Relaxed crystal structures

Ba4Mg(CN2)4F2 (P21/c), relaxed in r2SCAN:
{"group": "P2_1/c", "cell": {"a": 8.393, "b": 8.571, "c": 8.431, "beta": 109.19}, "sites": [["Ba", "4e", 0.2571, 0.1731, 0.7578], ["Ba", "4e", 0.2884, 0.6673, 0.9124], ["Mg", "2a", 0, 0, 0], ["C", "4e", 0.0068, 0.6439, 0.1446], ["C", "4e", 0.4242, 0.0552, 0.1597], ["N", "4e", 0.0014, 0.0427, 0.2555], ["N", "4e", 0.0136, 0.7481, 0.0473], ["N", "4e", 0.2821, 0.0024, 0.0897], ["N", "4e", 0.4362, 0.6122, 0.2674], ["F", "4e", 0.3707, 0.1298, 0.4981]]}

Ba2NBr (R-3m), relaxed in r2SCAN:
{"group": "R-3m", "cell": {"a": 4.139, "c": 23.744}, "sites": [["Ba", "6c", 0, 0, 0.2717], ["N", "3a", 0, 0, 0], ["Br", "3b", 0, 0, 0.5]]}

Ba4OCl6 (P63mc), relaxed in r2SCAN:
{"group": "P6_3mc", "cell": {"a": 10.017, "c": 7.598}, "sites": [["Ba", "2b", "1/3", "2/3", 0], ["Ba", "6c", 0.1958, 0.8042, 0.4324], ["O", "2b", "1/3", "2/3", 0.3307], ["Cl", "6c", 0.1451, 0.8549, 0.0346], ["Cl", "6c", 0.4702, 0.5298, 0.7181]]}

Ba5P4 (Cmce), relaxed in r2SCAN:
{"group": "Cmce", "cell": {"a": 16.626, "b": 8.397, "c": 8.484}, "sites": [["Ba", "4a", 0, 0, 0], ["Ba", "16g", 0.1474, 0.1676, 0.3373], ["P", "8d", 0.1968, 0, 0], ["P", "8f", 0, 0.0971, 0.5953]]}

BaP3 (P21/c), relaxed in r2SCAN:
{"group": "P2_1/c", "cell": {"a": 6.54, "b": 7.839, "c": 8.222, "beta": 104.97}, "sites": [["Ba", "4e", 0.1892, 0.1118, 0.3039], ["P", "4e", 0.1988, 0.7273, 0.5432], ["P", "4e", 0.3106, 0.5426, 0.1868], ["P", "4e", 0.4615, 0.6304, 0.4452]]}

Ba(N3)Cl (P21/m), relaxed in r2SCAN:
{"group": "P2_1/m", "cell": {"a": 5.6, "b": 4.519, "c": 7.838, "beta": 101.45}, "sites": [["Ba", "2e", 0.1842, 0.25, 0.2625], ["N", "2e", 0.1388, 0.25, 0.8788], ["N", "2e", 0.3457, 0.25, 0.8669], ["N", "2e", 0.5507, 0.25, 0.8572], ["Cl", "2e", 0.7373, 0.25, 0.4467]]}

Ba(ClO3)2 (Fdd2), relaxed in r2SCAN:
{"group": "Fdd2", "cell": {"a": 11.821, "b": 13.448, "c": 7.692}, "sites": [["Ba", "8a", 0, 0, 0], ["Cl", "16b", 0.0504, 0.2304, 0.6898], ["O", "16b", 0.0224, 0.3575, 0.2329], ["O", "16b", 0.0331, 0.1922, 0.1303], ["O", "16b", 0.1194, 0.2032, 0.5374]]}
